Relaxed structures: P42/mnm SnO2(110) on Pm-3m Na3OCl(110)

4 cells of SnO2(110) on 3 of Na3OCl(110), with [001] along [1-10]; the film is strained by −1.1% and −2.2% in the plane and +1.0% along its normal. The learned potential PET-MAD placed the film on the substrate, for up to three pairs of terminations. DFT then relaxed up to 6 Å on each side of the interface, with the rest of the substrate held and the rest of the film rigid, and the same atoms of each slab alone.

The interface (18 Cl, 54 Na, 114 O and 48 Sn atoms), relaxed in r2SCAN+rVV10:
234
Lattice="0 6.2688 0 -13.2981 0 0 0 0 53.76" pbc="T T F"
Na -11.078 1.95 7.312
Na -6.645 1.95 7.312
Na -2.212 1.95 7.312
Na -13.293 5.986 8.158
Na -8.861 5.986 8.158
Na -4.428 5.986 8.158
O -11.078 0.061 8.328
O -6.646 0.061 8.328
O -2.213 0.061 8.328
Cl -13.295 3.15 8.353
Cl -8.862 3.15 8.353
Cl -4.429 3.15 8.353
Na -11.078 4.523 9.678
Na -6.646 4.523 9.678
Na -2.213 4.523 9.678
Na -11.084 1.29 10.162
Na -6.651 1.29 10.162
Na -2.218 1.29 10.162
O -11.08 3.116 11.437
O -6.647 3.116 11.437
O -2.215 3.116 11.437
Na -13.295 3.158 11.442
Na -8.863 3.158 11.442
Na -4.43 3.158 11.442
Cl -8.868 6.247 11.534
Cl -4.435 6.247 11.534
Cl -0.003 6.247 11.534
Na -11.082 1.567 13.034
Na -6.649 1.567 13.034
Na -2.216 1.567 13.034
Na -11.082 4.702 13.034
Na -6.649 4.702 13.034
Na -2.216 4.702 13.034
O -11.082 0 14.601
Na -8.865 0 14.601
O -6.649 0 14.601
Na -4.433 0 14.601
O -2.216 0 14.601
Na 0 0 14.601
Cl -8.865 3.134 14.601
Cl -4.433 3.134 14.601
Cl 0 3.134 14.601
Na -11.082 1.567 16.168
Na -6.649 1.567 16.168
Na -2.216 1.567 16.168
Na -11.082 4.702 16.168
Na -6.649 4.702 16.168
Na -2.216 4.702 16.168
Cl -8.865 0 17.735
Cl -4.433 0 17.735
Cl 0 0 17.735
O -11.082 3.134 17.735
Na -8.865 3.134 17.735
O -6.649 3.134 17.735
Na -4.433 3.134 17.735
O -2.216 3.134 17.735
Na 0 3.134 17.735
Na -11.082 1.567 19.302
Na -6.649 1.567 19.302
Na -2.216 1.567 19.302
Na -11.082 4.702 19.302
Na -6.649 4.702 19.302
Na -2.216 4.702 19.302
Cl -8.821 3.121 20.712
Cl -4.434 3.122 20.732
Cl -0.023 3.142 20.726
Na -4.437 0.019 20.848
O -11.075 6.238 20.908
O -6.659 6.254 20.894
O -2.209 6.251 20.886
Na -8.857 0.067 20.957
Na -0.001 6.263 20.981
Na -11.012 4.338 22.079
Na -6.667 4.522 22.407
Na -2.265 4.504 22.362
Na -6.643 1.409 22.703
Na -2.229 1.399 22.675
Na -11.076 1.25 22.754
Cl -4.428 6.133 23.573
O -11.082 3.155 23.853
Cl -8.693 6.184 23.965
Cl -0.172 6.193 23.992
O -2.212 3.119 24.145
O -6.659 3.114 24.212
Na -13.263 2.838 24.364
Na -8.924 2.816 24.497
Na -4.413 2.448 24.706
Na -11.077 5.13 24.986
Na -6.103 4.945 25.312
Na -2.663 4.963 25.283
O -4.335 0.589 26.734
O -4.347 3.769 26.723
O -10.989 0.501 26.761
O -10.957 3.762 26.782
O -13.07 2.144 27.847
O -6.427 5.289 27.779
O -2.252 5.287 27.787
Sn -10.989 2.127 27.906
O -8.905 2.136 27.861
O -6.392 2.143 28.013
O -2.281 2.144 28.008
Sn -4.336 2.169 27.968
O -13.054 5.274 28.018
O -8.916 5.281 28.049
Sn -4.339 5.314 28.029
Sn -10.983 5.274 28.095
Sn -7.667 0.582 28.218
Sn -1.002 0.581 28.21
Sn -7.666 3.704 28.203
Sn -1.012 3.707 28.211
O -10.993 0.616 29.423
O -4.338 0.589 29.414
O -10.995 3.661 29.424
O -4.334 3.737 29.398
O -7.644 0.578 30.207
O -1.019 0.577 30.202
O -7.644 3.714 30.199
O -1.022 3.714 30.203
Sn -10.984 0.583 31.485
Sn -4.335 0.581 31.488
O -12.296 2.143 31.522
O -9.672 2.144 31.514
O -3.033 2.15 31.492
O -5.636 2.15 31.498
Sn -10.985 3.704 31.482
Sn -4.334 3.717 31.482
O -12.286 5.279 31.491
O -9.682 5.279 31.483
O -5.641 5.282 31.494
O -3.028 5.283 31.489
Sn -7.655 2.147 31.556
Sn -1.014 2.146 31.556
Sn -7.665 5.279 31.557
Sn -1.005 5.28 31.558
O -7.662 0.579 32.838
O -1.012 0.579 32.838
O -7.662 3.714 32.838
O -1.012 3.714 32.838
O -10.981 0.578 33.576
O -4.332 0.578 33.576
O -10.981 3.713 33.576
O -4.332 3.713 33.576
Sn -7.657 0.58 34.904
Sn -1.008 0.58 34.904
Sn -10.981 2.146 34.904
O -8.951 2.14 34.906
Sn -4.332 2.146 34.904
O -2.302 2.14 34.906
O -13.012 2.154 34.9
O -6.363 2.154 34.9
Sn -7.657 3.714 34.904
Sn -1.008 3.714 34.904
O -13.012 5.288 34.9
Sn -10.981 5.28 34.904
O -8.951 5.275 34.906
O -6.363 5.288 34.9
Sn -4.332 5.28 34.904
O -2.302 5.275 34.906
O -10.986 0.579 36.232
O -4.337 0.579 36.232
O -10.986 3.714 36.232
O -4.337 3.714 36.232
O -7.657 0.578 36.97
O -1.008 0.578 36.97
O -7.657 3.713 36.97
O -1.008 3.713 36.97
Sn -10.982 0.58 38.298
Sn -4.332 0.58 38.298
O -12.276 2.14 38.3
Sn -7.657 2.146 38.298
O -5.627 2.14 38.3
Sn -1.008 2.146 38.298
O -9.687 2.154 38.294
O -3.038 2.154 38.294
Sn -10.982 3.714 38.298
Sn -4.332 3.714 38.298
O -12.276 5.275 38.3
O -9.687 5.288 38.294
Sn -7.657 5.28 38.298
O -5.627 5.275 38.3
O -3.038 5.288 38.294
Sn -1.008 5.28 38.298
O -7.662 0.579 39.626
O -1.012 0.579 39.626
O -7.662 3.714 39.626
O -1.012 3.714 39.626
O -10.981 0.578 40.364
O -4.332 0.578 40.364
O -10.981 3.713 40.364
O -4.332 3.713 40.364
Sn -10.985 2.146 41.637
Sn -4.336 2.146 41.637
Sn -10.985 5.28 41.637
Sn -4.336 5.28 41.637
Sn -7.66 0.578 41.739
Sn -1.011 0.578 41.739
O -13.004 2.146 41.68
O -8.965 2.145 41.69
O -6.355 2.146 41.68
O -2.316 2.145 41.69
Sn -7.66 3.713 41.739
Sn -1.011 3.713 41.739
O -13.004 5.28 41.68
O -8.965 5.28 41.69
O -6.355 5.28 41.68
O -2.316 5.28 41.69
O -10.99 0.579 42.974
O -4.341 0.579 42.974
O -10.99 3.713 42.974
O -4.341 3.713 42.974
O -7.65 0.576 43.793
O -1.001 0.576 43.793
O -7.65 3.711 43.793
O -1.001 3.711 43.793
Sn -10.983 0.58 44.966
Sn -4.334 0.58 44.966
Sn -10.983 3.715 44.966
Sn -4.334 3.715 44.966
O -9.743 2.147 45.236
O -3.094 2.147 45.236
O -9.743 5.282 45.236
O -3.094 5.282 45.236
O -12.219 2.147 45.258
Sn -7.656 2.145 45.257
O -5.57 2.147 45.258
Sn -1.007 2.145 45.257
O -12.219 5.282 45.258
Sn -7.656 5.28 45.257
O -5.57 5.282 45.258
Sn -1.007 5.28 45.257
O -7.665 0.578 46.446
O -1.016 0.578 46.446
O -7.665 3.712 46.446
O -1.016 3.712 46.446

The strained slab of P42/mnm SnO2(110) alone (96 O and 48 Sn atoms), relaxed in r2SCAN+rVV10:
144
Lattice="0 6.2688 0 -13.2981 0 0 0 0 33.6" pbc="T T F"
O -10.983 0.574 6.952
O -4.334 0.574 6.952
O -10.983 3.708 6.952
O -4.334 3.709 6.952
Sn -10.984 2.141 8.14
Sn -4.334 2.141 8.14
Sn -10.984 5.276 8.14
Sn -4.334 5.275 8.14
O -13.068 2.141 8.168
O -8.9 2.141 8.172
O -6.419 2.142 8.168
O -2.25 2.141 8.171
O -13.068 5.276 8.168
O -8.899 5.276 8.172
O -6.419 5.276 8.168
O -2.25 5.276 8.171
Sn -7.659 0.574 8.438
Sn -1.01 0.574 8.438
Sn -7.659 3.709 8.438
Sn -1.01 3.708 8.438
O -10.984 0.574 9.611
O -4.337 0.574 9.611
O -10.984 3.708 9.611
O -4.336 3.708 9.611
O -7.656 0.574 10.424
O -1.007 0.574 10.424
O -7.656 3.708 10.424
O -1.007 3.708 10.423
Sn -10.982 0.574 11.658
Sn -4.333 0.574 11.658
O -12.289 2.141 11.72
O -9.674 2.141 11.716
O -5.64 2.141 11.72
O -3.026 2.141 11.716
Sn -10.982 3.708 11.658
Sn -4.333 3.709 11.658
O -12.289 5.276 11.72
O -9.675 5.276 11.716
O -5.64 5.276 11.72
O -3.025 5.276 11.717
Sn -7.657 2.141 11.762
Sn -1.008 2.141 11.762
Sn -7.657 5.276 11.762
Sn -1.008 5.276 11.762
O -7.659 0.574 13.037
O -1.01 0.574 13.037
O -7.659 3.708 13.037
O -1.01 3.708 13.037
O -10.978 0.573 13.775
O -4.329 0.573 13.775
O -10.978 3.707 13.775
O -4.329 3.707 13.775
Sn -7.654 0.574 15.104
Sn -1.005 0.574 15.104
O -13.009 2.148 15.099
Sn -10.978 2.141 15.104
O -8.949 2.135 15.105
O -6.36 2.148 15.099
Sn -4.329 2.141 15.104
O -2.3 2.135 15.105
Sn -7.654 3.709 15.104
Sn -1.005 3.709 15.104
O -13.009 5.283 15.099
Sn -10.978 5.275 15.104
O -8.949 5.269 15.105
O -6.36 5.283 15.099
Sn -4.329 5.275 15.104
O -2.3 5.269 15.105
O -10.983 0.574 16.431
O -4.334 0.574 16.431
O -10.983 3.708 16.431
O -4.334 3.708 16.431
O -7.654 0.573 17.169
O -1.005 0.573 17.169
O -7.654 3.707 17.169
O -1.005 3.707 17.169
Sn -10.979 0.574 18.497
Sn -4.33 0.574 18.497
O -12.273 2.135 18.499
O -9.684 2.148 18.493
Sn -7.654 2.141 18.498
O -5.624 2.135 18.499
O -3.035 2.148 18.493
Sn -1.005 2.141 18.498
Sn -10.979 3.709 18.497
Sn -4.33 3.709 18.497
O -12.273 5.269 18.499
O -9.684 5.283 18.493
Sn -7.654 5.275 18.498
O -5.624 5.269 18.499
O -3.035 5.283 18.493
Sn -1.005 5.275 18.498
O -7.659 0.574 19.825
O -1.01 0.574 19.825
O -7.659 3.708 19.825
O -1.01 3.708 19.825
O -10.978 0.573 20.563
O -4.329 0.573 20.563
O -10.978 3.707 20.563
O -4.329 3.707 20.563
Sn -10.982 2.14 21.837
Sn -4.333 2.14 21.837
Sn -10.982 5.275 21.837
Sn -4.333 5.275 21.837
Sn -7.657 0.573 21.938
Sn -1.008 0.573 21.938
O -13.001 2.14 21.879
O -8.962 2.14 21.889
O -6.352 2.14 21.879
O -2.313 2.14 21.889
Sn -7.657 3.707 21.938
Sn -1.008 3.707 21.938
O -13.001 5.275 21.879
O -8.962 5.275 21.889
O -6.352 5.275 21.879
O -2.313 5.275 21.889
O -10.987 0.574 23.173
O -4.338 0.574 23.173
O -10.987 3.708 23.173
O -4.338 3.708 23.173
O -7.647 0.571 23.992
O -0.998 0.571 23.992
O -7.647 3.706 23.992
O -0.998 3.706 23.992
Sn -10.98 0.575 25.165
Sn -4.331 0.575 25.165
Sn -10.98 3.709 25.165
Sn -4.331 3.709 25.165
O -9.74 2.142 25.435
O -3.091 2.142 25.435
O -9.74 5.277 25.435
O -3.091 5.277 25.435
O -12.217 2.142 25.457
Sn -7.654 2.14 25.456
O -5.567 2.142 25.457
Sn -1.005 2.14 25.456
O -12.217 5.276 25.457
Sn -7.654 5.275 25.456
O -5.567 5.276 25.457
Sn -1.005 5.275 25.456
O -7.662 0.573 26.645
O -1.013 0.573 26.645
O -7.662 3.707 26.645
O -1.013 3.707 26.645
